Relaxed crystal structures

ScGa2Te4 (R-3m), relaxed in r2SCAN+rVV10:
{"group": "R-3m", "cell": {"a": 4.174, "c": 42.555}, "sites": [["Sc", "3a", 0, 0, 0], ["Ga", "6c", 0, 0, 0.2332], ["Te", "6c", 0, 0, 0.1279], ["Te", "6c", 0, 0, 0.2953]]}

ScGa2S4 (R-3m), relaxed in r2SCAN+rVV10:
{"group": "R-3m", "cell": {"a": 3.689, "c": 37.408}, "sites": [["Sc", "3a", 0, 0, 0], ["Ga", "6c", 0, 0, 0.2343], ["S", "6c", 0, 0, 0.1248], ["S", "6c", 0, 0, 0.2947]]}

YGa2S4 (R-3m), relaxed in r2SCAN+rVV10:
{"group": "R-3m", "cell": {"a": 3.823, "c": 37.501}, "sites": [["Y", "3a", 0, 0, 0], ["Ga", "6c", 0, 0, 0.2305], ["S", "6c", 0, 0, 0.1255], ["S", "6c", 0, 0, 0.2914]]}
